Relaxed structures from a DFT study of a Ga dangling bond (backed by three N) near the interface of Si3N4 on the polar faces of GaN

They can include metastable forms and reference structures, such as a clean host or a free molecule. Learned potentials proposed many of the starting structures, and made any amorphous part.

A reaction's end (Ga75H21N146Si50), relaxed in HSE06:
292
Lattice="11.4786 0 0 -0.4415 11.4701 0 -0.2932 -0.2245 23.9293" pbc="T T T"
H 7.259 10.295 0.025
N 10.163 1.23 0.447
N 0.032 6.63 0.537
N 9.183 4.405 0.682
N 6.996 1.964 0.809
N 3.842 2.714 0.835
N 0.764 3.566 0.833
N 6.132 4.979 0.758
N 2.17 8.858 0.839
N 10.542 9.636 0.793
N 4.306 11.088 0.776
N 1.689 0.432 0.853
N 3.059 5.777 0.876
N 8.309 7.358 0.931
N 5.269 8.078 0.902
N 7.422 10.401 1.013
Ga 8.739 2.5 1.261
Ga 9.236 10.97 1.329
Ga 0.409 1.681 1.365
Ga 5.695 3.171 1.413
Ga 10.952 4.874 1.417
Ga 4.755 6.261 1.421
Ga 1.785 7.03 1.37
Ga 10.138 7.841 1.358
Ga 0.845 10.184 1.4
Ga 6.535 0.27 1.454
Ga 3.377 0.902 1.458
Ga 2.586 4.085 1.468
Ga 7.847 5.562 1.459
Ga 3.92 9.337 1.499
Ga 7.003 8.614 1.569
N 0.36 1.743 3.337
N 8.802 2.506 3.271
N 10.971 4.833 3.335
N 10.111 7.847 3.316
N 9.225 10.939 3.303
N 6.539 0.196 3.404
N 3.481 0.949 3.405
N 5.66 3.261 3.37
N 2.575 4.002 3.407
N 7.879 5.55 3.378
N 4.82 6.317 3.387
N 1.696 7.09 3.353
N 3.915 9.365 3.415
N 0.819 10.124 3.368
N 7.008 8.614 3.47
Ga 1.687 0.453 3.992
Ga 10.097 1.239 3.999
Ga 7.018 1.997 3.965
Ga 3.906 2.735 4.032
Ga 0.807 3.511 4.002
Ga 9.216 4.269 3.987
Ga 6.107 5.03 4.026
Ga 3.028 5.807 3.986
Ga -0.047 6.601 4.021
Ga 8.356 7.334 4.023
Ga 2.126 8.862 4.028
Ga 10.536 9.648 3.985
Ga 7.462 10.429 4.016
Ga 5.234 8.084 4.064
Ga 4.349 11.158 4.062
N 7.017 1.989 5.934
N 9.221 4.275 5.935
N 3.028 5.806 5.949
N 10.534 9.649 5.941
N 1.695 0.459 5.96
N 10.101 1.226 5.956
N 3.91 2.744 5.979
N 0.815 3.512 5.952
N 6.122 5.034 5.965
N -0.06 6.583 5.963
N 8.349 7.344 5.96
N 5.234 8.096 5.995
N 2.137 8.875 5.973
N 7.463 10.416 5.965
N 4.351 11.16 6.002
Ga 6.568 0.211 6.605
Ga 3.452 0.968 6.626
Ga 0.387 1.734 6.632
Ga 8.774 2.492 6.598
Ga 5.681 3.244 6.598
Ga 2.582 4.024 6.606
Ga 10.987 4.788 6.598
Ga 7.892 5.552 6.57
Ga 4.789 6.3 6.605
Ga 1.718 7.085 6.599
Ga 10.11 7.878 6.605
Ga 7.012 8.626 6.582
Ga 3.901 9.372 6.617
Ga 0.816 10.155 6.626
Ga 9.225 10.918 6.622
N 8.775 2.496 8.548
N 5.679 3.237 8.548
N 10.999 4.791 8.543
N 7.888 5.567 8.505
N 1.723 7.088 8.539
N 7.005 8.63 8.524
N 6.558 0.196 8.564
N 3.456 0.97 8.577
N 0.402 1.73 8.591
N 2.586 4.019 8.558
N 4.795 6.291 8.55
N 10.115 7.903 8.552
N 3.9 9.358 8.556
N 0.825 10.152 8.592
N 9.228 10.919 8.579
Ga 9.216 4.301 9.134
Ga -0.048 6.597 9.144
Ga 8.342 7.356 9.125
Ga 5.243 8.084 9.143
Ga 10.118 1.238 9.236
Ga 7.009 1.98 9.195
Ga 3.905 2.753 9.215
Ga 6.136 5.019 9.158
Ga 3.018 5.797 9.204
Ga 2.138 8.861 9.222
Ga 7.458 10.402 9.191
Ga 4.327 11.145 9.174
Ga 1.71 0.453 9.302
Ga 0.84 3.507 9.269
Ga 10.554 9.68 9.278
N 8.349 7.38 11.041
N 9.204 4.345 11.059
N 6.15 4.988 11.109
N -0.059 6.64 11.065
N 5.256 8.048 11.083
N 4.299 11.09 11.112
N 10.097 1.257 11.169
N 7.004 1.962 11.164
N 3.908 2.761 11.176
N 0.837 3.546 11.231
N 3.017 5.804 11.15
N 2.152 8.827 11.183
N 7.448 10.392 11.16
N 1.751 0.417 11.263
N 10.56 9.736 11.308
Ga 10.978 4.858 11.646
Ga 6.497 0.153 11.71
Ga 8.801 2.56 11.698
Ga 7.881 5.624 11.712
Ga 4.804 6.25 11.703
Ga 10.096 7.899 11.73
Ga 7.007 8.591 11.707
Ga 3.937 9.281 11.738
Ga 3.504 0.965 11.828
Ga 5.679 3.222 11.769
Ga 1.679 7.046 11.812
Ga 9.155 11.019 11.841
Ga 2.587 4.046 11.915
Ga 0.928 10.12 11.969
Ga 0.4 1.702 12.183
N 6.089 -0.041 13.538
H 3.881 1.151 13.464
N 8.912 2.963 13.558
N 10.788 5.202 13.59
N 8.082 5.785 13.632
N 5.012 6.089 13.605
N 9.996 7.825 13.635
N 6.979 8.28 13.604
N 1.398 7.119 13.745
N 4.053 8.663 13.749
N 2.936 4.27 13.804
N 8.994 0.006 13.946
N 5.563 3.13 13.863
H -0.02 4.547 14.002
N 1.562 9.796 13.968
H 6.529 3.37 14.103
Si 9.143 4.579 14.078
Si 8.401 7.42 14.149
H 4.265 9.599 14.122
Si 5.494 7.596 14.192
H 0.378 2.746 14.348
Si 4.542 4.636 14.347
Si -0.225 6.834 14.261
H 1.418 1.241 14.52
Si 5.542 1.307 14.518
Si 2.386 8.32 14.477
H 9.291 10.975 14.468
Si 6.934 11.172 14.619
Si 8.788 1.717 14.696
N 0.534 3.374 15.166
N 7.206 1.367 15.259
Si 2.155 3.91 15.266
Si 0.87 10.526 15.259
N 1.523 0.794 15.455
N 9.195 4.337 15.747
N 10.672 10.632 15.712
N 3.334 2.714 15.846
N 4.648 0.428 15.903
N 10.043 1.839 15.917
N 5.686 7.637 15.908
N 8.469 7.859 15.862
N 6.585 10.166 15.933
N -0.392 6.788 16.017
N 4.681 4.812 16.083
Si 10.594 3.462 16.169
N 2.787 8.054 16.184
Si -0.214 0.784 16.317
Si 3.075 1.15 16.312
H 9.049 5.129 16.356
N 1.937 5.245 16.405
Si 7.032 8.579 16.437
Si 9.806 7.582 16.9
Si 4.371 7.918 16.903
N 1.323 10.113 16.909
Si 5.281 10.852 16.922
H 6.378 2.02 17.037
Si 4.517 3.326 16.971
Si 3.433 5.381 17.202
Si 0.48 5.743 17.154
Si -0.339 10.203 17.339
N 4.252 9.567 17.534
N 11.055 4.204 17.614
Si 2.523 9.174 17.598
N 5.662 2.327 17.701
H 6.808 6.053 17.842
N 2.559 1.336 17.918
N -0.163 0.324 18.01
N 10.332 8.908 17.951
N 9.398 6.436 18.095
N 4.054 6.686 18.098
N 6.844 0.115 18.175
N 3.485 3.987 18.195
N 7.085 8.763 18.154
H 2.122 0.569 18.4
N 0.599 6.736 18.588
H 8.724 2.14 18.693
Si 7.926 5.992 18.797
Si 2.665 2.72 18.936
Si 7.364 10.354 18.878
Si 5.892 1.272 19.145
N 9.638 2.205 19.13
Si 10.053 3.887 19.052
N 8.35 4.426 19.335
N 2.096 8.848 19.322
Si 10.348 0.687 19.449
Si 10.565 6.508 19.38
N 8.976 10.667 19.498
Si 10.105 9.29 19.65
Si 6.5 8.119 19.718
Si 4.273 6.27 19.82
N 4.972 -0.078 19.945
Si 1.599 7.259 19.931
N 1.3 3.023 19.967
N 3.82 2.275 20.101
N 10.926 4.971 20.076
N 5.421 4.896 20.167
N 7.494 6.854 20.25
N 6.394 2.477 20.349
N 2.562 5.856 20.266
N 9.891 7.768 20.323
N 4.891 7.92 20.263
N 6.638 9.748 20.316
Si 7.106 4.043 20.435
N 2.136 0.314 20.497
Si 1.122 4.653 20.612
N -0.028 9.889 20.588
Si 1.717 10.057 20.577
Si 4.891 3.356 20.747
Si 3.772 0.72 20.8
Si 4.781 9.735 20.798
N 10.99 0.93 21.144
Si 1.131 1.597 21.056
H -0.384 10.699 21.109
N 0.694 7.355 21.541
Si 8.686 7.364 21.474
H 0.147 8.213 21.495
N 3.138 9.884 21.663
Si 7.259 10.088 21.916
N 8.37 0.274 22.153
N 7.361 4.295 22.169
N 0.771 4.824 22.319
N 8.195 8.737 22.319
N 4.515 3.622 22.404
N 9.543 6.02 22.359
N 5.526 10.144 22.395
H 7.568 0.815 22.494
N 4.071 0.931 22.471
Si 9.804 1.253 22.522
N 1.676 2.298 22.535
N 10.121 3.026 22.525
H 5.482 6.105 22.555
Si -0.169 6.229 22.646
Si 8.967 4.389 22.839
Si 5.783 4.71 22.939
Si 3.427 2.399 23.047
Si 0.379 3.348 23.044
Si 4.053 10.824 22.959
H 1.932 8.636 23.749
H 10.181 9.397 23.704
H 5.017 7.907 23.814
H 7.964 7.292 23.852
